Relaxed structures: InAs/Al0.5Ga0.5As0.3125Sb0.6875 on InP(001)

Each layer is strained to the substrate's lattice, and an alloy is one quasirandom cell.

Bulk Al0.5Ga0.5As0.3125Sb0.6875, strained in its (001) plane (8 Al, 5 As, 8 Ga and 11 Sb atoms), relaxed in r2SCAN+rVV10:
32
Lattice="8.3226 0 0 0 8.3226 0 0 0 12.1638" pbc="T T T"
Ga 0 4.147 0.777
Ga 4.161 4.164 0.814
Al 0.125 0.008 0.874
Ga 4.042 8.317 0.885
Sb 2.062 4.155 2.344
As 2.068 0.022 2.385
Sb 6.247 0.014 2.365
Sb 6.262 4.136 2.353
Ga 2.001 6.325 3.8
Ga 2.078 2.016 3.873
Ga 6.34 6.22 3.895
Al 6.242 2.091 4.003
As 0.041 2.084 5.321
As 4.119 2.101 5.32
As 0.043 6.235 5.309
Sb 4.138 6.238 5.314
Al 4.151 0.112 6.749
Al 0.109 4.16 6.725
Al 0.018 8.317 6.655
Ga 4.05 4.083 6.817
Sb 2.059 0.002 8.3
Sb 6.268 0.013 8.271
As 2.054 4.148 8.269
Sb 6.251 4.14 8.273
Al 2.066 2.191 9.767
Ga 2.082 6.135 9.759
Al 6.249 2.064 9.889
Al 6.234 6.25 9.857
Sb 0.04 2.068 11.414
Sb 4.117 2.073 11.427
Sb 0.038 6.244 11.404
Sb 4.117 6.245 11.417

A superlattice of the two layers (10 Al, 33 As, 14 Ga, 24 In and 15 Sb atoms), relaxed in r2SCAN:
96
Lattice="8.3226 0 0 0 8.3226 0 0 0 37.1697" pbc="T T T"
In 0.002 0.004 0.715
In 0.021 4.155 0.671
In 4.158 0.073 0.803
In 4.136 4.078 0.762
As 2.055 0.014 2.341
As 6.266 0.017 2.335
As 2.053 4.142 2.328
As 6.264 4.142 2.286
In 2.057 2.08 3.935
In 6.264 2.091 3.922
In 2.077 6.238 3.902
In 6.244 6.23 3.887
As 4.164 2.083 5.489
As 8.318 2.083 5.53
As 4.164 6.237 5.48
As 8.318 6.237 5.489
In 4.162 4.162 7.078
In 8.321 4.17 7.094
In 4.163 8.319 7.074
In 8.32 8.311 7.09
As 2.084 4.163 8.669
As 6.237 4.163 8.669
As 2.084 8.319 8.669
As 6.237 8.319 8.669
In 2.081 2.082 10.255
In 6.241 2.08 10.252
In 2.082 6.238 10.258
In 6.241 6.24 10.255
As 4.164 2.085 11.841
As 8.32 2.085 11.841
As 4.164 6.236 11.839
As 8.32 6.236 11.841
In 4.173 4.163 13.434
In 8.312 4.161 13.44
In 0.001 8.322 13.419
In 4.161 8.319 13.413
As 2.085 4.165 15.005
As 2.085 8.318 14.994
As 6.239 8.318 14.996
As 6.238 4.165 15.05
In 2.097 2.076 16.572
In 6.228 2.052 16.604
In 2.083 6.245 16.587
In 6.24 6.27 16.62
As 0.018 2.048 18.158
As 4.146 2.055 18.211
As 0.018 6.269 18.205
As 4.144 6.272 18.212
Ga 0.004 4.135 19.472
Ga 4.163 4.166 19.522
Al 0.091 0.022 19.583
Ga 4.08 0 19.641
As 2.055 0.027 21.087
Sb 6.262 0.022 21.132
Sb 6.268 4.132 21.071
Sb 2.061 4.154 21.058
Ga 2.001 6.33 22.519
Ga 2.077 2.015 22.595
Ga 6.35 6.213 22.63
Al 6.246 2.102 22.748
As 0.051 6.235 24.048
Sb 4.137 6.238 24.044
As 0.046 2.089 24.063
As 4.116 2.104 24.057
Al 0.022 8.32 25.399
Al 4.149 0.112 25.488
Al 0.11 4.162 25.472
Ga 4.05 4.087 25.559
Sb 6.267 0.017 27.017
As 2.056 4.149 27.017
Sb 6.252 4.144 27.024
Sb 2.062 0.002 27.051
Al 2.068 2.195 28.521
Ga 2.082 6.131 28.516
Al 6.25 2.067 28.646
Al 6.234 6.254 28.612
Sb 0.044 2.079 30.174
Sb 4.116 2.081 30.19
Sb 0.038 6.242 30.167
Sb 4.116 6.24 30.18
Ga 8.319 4.151 31.725
Al 0.132 0.012 31.794
Ga 4.162 4.166 31.761
Ga 4.035 8.318 31.809
As 2.064 0.024 33.324
Sb 6.249 0.019 33.262
Sb 6.259 4.134 33.315
Sb 2.06 4.155 33.305
Ga 2.079 2.006 34.842
Ga 1.988 6.336 34.764
Ga 6.349 6.253 34.825
Al 6.233 2.056 34.944
As 0.016 2.054 36.248
Sb 4.151 6.258 36.246
As 4.136 2.052 36.263
As 0.022 6.267 36.25
